Relaxed structures: In0.3125Ga0.6875As0.125Sb0.875/In0.25Al0.75As0.1875Sb0.8125 on GaSb(001)

Each layer is strained to the substrate's lattice, and an alloy is one quasirandom cell.

A superlattice of the two layers (Al17As7Ga15In16Sb41), relaxed in r2SCAN:
96
Lattice="8.6394 0 0 0 8.6394 0 0 0 37.4008" pbc="T T T"
Ga 8.631 4.405 0.721
Ga 4.323 4.375 0.82
Ga 4.346 8.576 0.799
In 8.603 8.566 0.799
Sb 2.128 4.377 2.243
Sb 6.504 4.451 2.336
Sb 2.253 8.588 2.349
Sb 6.375 8.5 2.455
In 2.136 2.199 3.928
In 6.502 2.181 3.958
In 2.24 6.438 4.085
Ga 6.398 6.448 4.102
Sb 4.303 2.257 5.619
As 4.4 6.392 5.583
Sb 0.018 2.127 5.711
Sb 8.567 6.491 5.655
Ga 4.331 4.428 7.064
In 4.248 8.549 7.134
Ga 8.631 4.325 7.152
Ga 0.081 8.613 7.243
Sb 6.449 4.335 8.627
Sb 2.187 4.353 8.609
As 2.089 8.618 8.7
Sb 6.55 8.632 8.724
Ga 2.158 2.095 10.08
Ga 2.143 6.556 10.098
Ga 6.46 2.189 10.16
Ga 6.471 6.455 10.177
Sb 8.633 2.244 11.644
Sb 0.004 6.408 11.628
Sb 4.293 6.506 11.646
Sb 4.305 2.132 11.66
Ga 4.312 4.327 13.137
Ga 8.625 4.351 13.239
Ga 4.323 8.63 13.207
In 8.603 8.624 13.275
Sb 2.194 4.333 14.667
Sb 6.417 4.403 14.75
Sb 2.265 8.63 14.801
Sb 6.341 8.545 14.876
In 2.219 2.211 16.426
In 6.417 2.182 16.443
In 2.292 6.43 16.472
Ga 6.324 6.45 16.461
Sb 8.54 6.393 17.904
Sb 0.011 2.224 18.079
As 4.4 6.465 18.069
Sb 4.306 2.152 18.238
Al 4.352 4.465 19.541
Al 8.607 4.371 19.579
Al 4.249 8.474 19.572
In 0.087 8.564 19.625
Sb 2.168 4.449 21.043
Sb 6.472 4.414 21.14
As 2.282 8.496 21.091
Sb 6.39 8.541 21.129
In 2.199 2.079 22.559
Al 2.187 6.57 22.629
In 6.473 2.138 22.755
Al 6.486 6.501 22.753
Sb 0.045 6.524 24.221
Sb 4.304 6.506 24.236
Sb 0.076 2.118 24.395
Sb 4.268 2.119 24.408
Al 0.01 4.378 25.795
Al 4.321 4.358 25.773
Al 0.112 8.572 25.913
Al 4.229 8.581 25.893
Sb 2.187 4.439 27.286
As 2.185 8.507 27.293
Sb 6.459 4.352 27.352
Sb 6.475 8.61 27.351
In 2.179 2.071 28.752
Al 2.271 6.577 28.837
Al 6.46 2.147 28.862
Al 6.357 6.5 28.945
Sb 0.034 6.445 30.273
As 4.274 6.539 30.339
Sb 8.594 2.197 30.408
Sb 4.364 2.117 30.467
Al 4.293 4.47 31.738
Al 0.025 4.371 31.885
Al 4.233 8.499 31.914
In 0.087 8.587 32.034
Sb 6.432 4.451 33.311
Sb 2.212 4.409 33.369
As 2.3 8.54 33.476
Sb 6.36 8.532 33.49
Al 2.222 6.552 34.938
In 2.244 2.098 34.978
In 6.426 2.223 34.984
Al 6.442 6.436 35.046
Sb 0.033 6.426 36.439
Sb 0 2.229 36.641
Sb 4.306 6.466 36.603
Sb 4.347 2.163 36.8
